Relaxed structures: Pm-3m MgPd(100) on P4/nmm Ba2OTe(001)

5 cells of MgPd(100) on 2 of Ba2OTe(001), with [02-1] along [110]; the film is strained by +1.5% and +1.5% in the plane and −1.9% along its normal. The learned potential PET-MAD placed the film on the substrate, for up to three pairs of terminations. DFT then relaxed up to 6 Å on each side of the interface, with the rest of the substrate held and the rest of the film rigid, and the same atoms of each slab alone.

The interface (16 Ba, 20 Mg, 8 O, 20 Pd and 8 Te atoms), relaxed in r2SCAN+rVV10:
72
Lattice="5.0417 5.0417 0 -5.0417 5.0417 0 0 0 43.2" pbc="T T F"
Ba 0.003 2.524 6.889
Ba 0.003 7.565 6.889
Te -2.519 5.045 7.211
Te 2.523 5.045 7.211
O 0.005 2.526 9.269
O 0.005 7.567 9.269
Ba 2.514 2.521 10.171
Ba -0.006 5.042 10.175
Ba 5.036 5.042 10.175
Ba 2.514 7.563 10.171
O -2.521 5.042 11.051
O 2.521 5.042 11.051
Te 0 2.521 13.136
Te 0 7.563 13.136
Ba -2.521 5.042 13.49
Ba 2.521 5.042 13.49
Ba 0 2.521 16.805
Ba 0 7.563 16.805
Te -2.521 5.042 17.159
Te 2.521 5.042 17.159
O 0 2.521 19.243
O 0 7.563 19.243
Ba -2.517 2.517 20.118
Ba 2.52 2.527 20.114
Ba 0.01 5.044 20.119
Ba 5.037 5.04 20.115
O -2.519 5.044 20.95
O 2.525 5.043 20.958
Te 0.004 2.524 23.235
Te 0.012 7.561 23.234
Ba -2.522 5.049 23.37
Ba 2.53 5.039 23.439
Pd -0.362 1.113 25.718
Pd 0.419 3.91 25.722
Pd 1.438 7.167 25.721
Pd -1.359 7.949 25.72
Pd -2.473 5.028 26.065
Mg 2.556 5.032 27.094
Mg 1.576 2.089 27.219
Mg -1.501 2.929 27.23
Mg -0.38 6.019 27.226
Mg 0.46 9.096 27.224
Pd -0.46 0.997 28.745
Pd 0.537 4.025 28.742
Pd 1.552 7.055 28.745
Pd -1.476 8.053 28.742
Pd -2.482 5.033 28.797
Mg 2.559 5.032 30.239
Mg 1.546 2.011 30.265
Mg -1.467 3.013 30.267
Mg -0.462 6.047 30.266
Mg 0.539 9.06 30.266
Pd -0.465 0.999 31.812
Pd 0.543 4.024 31.812
Pd -2.482 5.033 31.812
Pd 1.552 7.049 31.812
Pd -1.474 8.058 31.812
Mg 1.553 2.008 33.342
Mg -1.472 3.017 33.342
Mg 2.561 5.033 33.342
Mg -0.464 6.042 33.342
Mg 0.544 9.067 33.342
Pd -0.465 1 34.925
Pd 0.543 4.025 34.925
Pd -2.482 5.034 34.925
Pd 1.552 7.05 34.925
Pd -1.474 8.059 34.925
Mg 1.549 2.01 36.358
Mg -1.476 3.019 36.358
Mg 2.557 5.035 36.358
Mg -0.468 6.044 36.358
Mg 0.541 9.069 36.358

The strained slab of Pm-3m MgPd(100) alone (20 Mg and 20 Pd atoms), relaxed in r2SCAN+rVV10:
40
Lattice="5.0417 5.0417 0 -5.0417 5.0417 0 0 0 24" pbc="T T F"
Pd -0.458 0.998 6.67
Pd 0.547 4.021 6.67
Pd -2.479 5.031 6.67
Pd 1.554 7.048 6.669
Pd -1.468 8.055 6.67
Mg 1.557 2.006 8.033
Mg -1.47 3.014 8.031
Mg 2.565 5.031 8.029
Mg -0.461 6.038 8.032
Mg 0.547 9.064 8.032
Pd -0.461 0.997 9.63
Pd 0.548 4.022 9.63
Pd -2.477 5.03 9.63
Pd 1.556 7.047 9.63
Pd -1.469 8.056 9.63
Mg 1.556 2.005 11.142
Mg -1.469 3.014 11.142
Mg 2.565 5.03 11.142
Mg -0.46 6.039 11.142
Mg 0.548 9.063 11.142
Pd -0.461 0.997 12.705
Pd 0.548 4.022 12.705
Pd -2.477 5.03 12.705
Pd 1.556 7.047 12.705
Pd -1.469 8.055 12.705
Mg 1.557 2.006 14.234
Mg -1.468 3.014 14.234
Mg 2.566 5.031 14.234
Mg -0.459 6.039 14.234
Mg 0.549 9.064 14.234
Pd -0.461 0.998 15.818
Pd 0.548 4.023 15.818
Pd -2.477 5.031 15.818
Pd 1.556 7.048 15.818
Pd -1.469 8.056 15.818
Mg 1.553 2.008 17.25
Mg -1.472 3.016 17.25
Mg 2.562 5.033 17.25
Mg -0.463 6.041 17.25
Mg 0.545 9.066 17.25

The interface (16 Ba, 20 Mg, 8 O, 20 Pd and 8 Te atoms), relaxed in r2SCAN+rVV10:
72
Lattice="5.0417 5.0417 0 -5.0417 5.0417 0 0 0 43.2" pbc="T T F"
Ba 0.003 2.524 6.615
Ba 0.003 7.565 6.615
Te -2.519 5.045 6.937
Te 2.523 5.045 6.937
O 0.005 2.526 8.995
O 0.005 7.567 8.995
Ba 2.514 2.521 9.897
Ba -0.006 5.042 9.901
Ba 5.036 5.042 9.901
Ba 2.514 7.563 9.897
O -2.521 5.042 10.778
O 2.521 5.042 10.778
Te 0 2.521 12.863
Te 0 7.563 12.863
Ba -2.521 5.042 13.217
Ba 2.521 5.042 13.217
Ba 0 2.521 16.531
Ba 0 7.563 16.531
Te -2.521 5.042 16.885
Te 2.521 5.042 16.885
O 0 2.521 18.97
O 0 7.563 18.97
Ba 2.517 2.52 19.849
Ba -0.005 5.043 19.846
Ba 2.522 7.558 19.843
Ba 0 10.08 19.847
O -2.524 5.035 20.727
O 2.516 5.041 20.702
Te 0.004 2.513 22.883
Te -0.016 7.562 22.884
Ba -2.524 5.032 23.124
Ba 2.518 5.041 23.115
Mg -0.35 0.99 26.227
Mg 0.538 3.974 26.233
Mg -1.383 7.962 26.199
Mg 1.601 7.075 26.257
Mg -2.421 4.996 26.509
Pd 2.627 4.989 27.556
Pd 1.603 2.015 27.73
Pd -0.372 6.023 27.743
Pd 0.564 9.021 27.741
Pd -1.396 2.95 27.756
Mg -0.408 0.954 29.274
Mg 0.615 4.005 29.276
Mg -2.424 5.002 29.348
Mg 1.625 7.007 29.279
Mg -1.425 8.031 29.27
Pd 1.612 1.986 30.839
Pd -1.409 2.973 30.839
Pd 2.623 4.998 30.821
Pd -0.394 6.01 30.839
Pd 0.593 9.031 30.839
Mg -0.404 0.966 32.403
Mg 0.605 3.991 32.403
Mg -2.42 5 32.403
Mg 1.613 7.016 32.403
Mg -1.412 8.025 32.403
Pd 1.615 1.976 33.905
Pd -1.41 2.984 33.905
Pd 2.624 5.001 33.905
Pd -0.401 6.01 33.905
Pd 0.607 9.034 33.905
Mg -0.403 0.965 35.488
Mg 0.605 3.99 35.488
Mg -2.42 4.999 35.488
Mg 1.613 7.016 35.488
Mg -1.412 8.024 35.488
Pd 1.613 1.974 36.837
Pd -1.412 2.982 36.837
Pd 2.621 4.999 36.837
Pd -0.404 6.007 36.837
Pd 0.604 9.032 36.837

The strained slab of Pm-3m MgPd(100) alone (20 Mg and 20 Pd atoms), relaxed in r2SCAN+rVV10:
40
Lattice="5.0417 5.0417 0 -5.0417 5.0417 0 0 0 24" pbc="T T F"
Mg -0.407 0.964 6.705
Mg 0.602 3.99 6.705
Mg -2.423 4.998 6.705
Mg 1.61 7.015 6.705
Mg -1.415 8.023 6.705
Pd 1.61 1.973 8.134
Pd -1.414 2.981 8.134
Pd 2.619 4.998 8.134
Pd -0.406 6.006 8.134
Pd 0.602 9.03 8.134
Mg -0.406 0.964 9.71
Mg 0.602 3.989 9.71
Mg -2.423 4.997 9.71
Mg 1.611 7.014 9.71
Mg -1.415 8.022 9.71
Pd 1.61 1.972 11.259
Pd -1.415 2.98 11.259
Pd 2.619 4.997 11.259
Pd -0.407 6.005 11.259
Pd 0.602 9.03 11.259
Mg -0.407 0.963 12.819
Mg 0.601 3.988 12.819
Mg -2.424 4.997 12.819
Mg 1.61 7.013 12.819
Mg -1.415 8.022 12.819
Pd 1.612 1.973 14.321
Pd -1.413 2.981 14.321
Pd 2.62 4.998 14.321
Pd -0.405 6.006 14.321
Pd 0.604 9.031 14.321
Mg -0.407 0.962 15.903
Mg 0.602 3.987 15.903
Mg -2.423 4.996 15.903
Mg 1.61 7.012 15.903
Mg -1.415 8.021 15.903
Pd 1.609 1.97 17.253
Pd -1.416 2.979 17.253
Pd 2.618 4.996 17.253
Pd -0.407 6.004 17.253
Pd 0.601 9.029 17.253
